Relaxed crystal structures

Y3CuO (Pnma), relaxed in r2SCAN:
{"group": "Pnma", "cell": {"a": 6.75, "b": 9.455, "c": 6.379}, "sites": [["Y", "4c", 0.4756, 0.25, 0.1153], ["Y", "8d", 0.292, 0.0558, 0.7069], ["Cu", "4c", 0.0592, 0.25, 0.9655], ["O", "4b", 0, 0, 0.5]]}

La3HgO (Pm-3m), relaxed in r2SCAN:
{"group": "Pm-3m", "cell": {"a": 5.052}, "sites": [["La", "3c", 0, 0.5, 0.5], ["Hg", "1a", 0, 0, 0], ["O", "1b", 0.5, 0.5, 0.5]]}

La3SnO (Pm-3m), relaxed in r2SCAN:
{"group": "Pm-3m", "cell": {"a": 5.059}, "sites": [["La", "3c", 0, 0.5, 0.5], ["Sn", "1a", 0, 0, 0], ["O", "1b", 0.5, 0.5, 0.5]]}
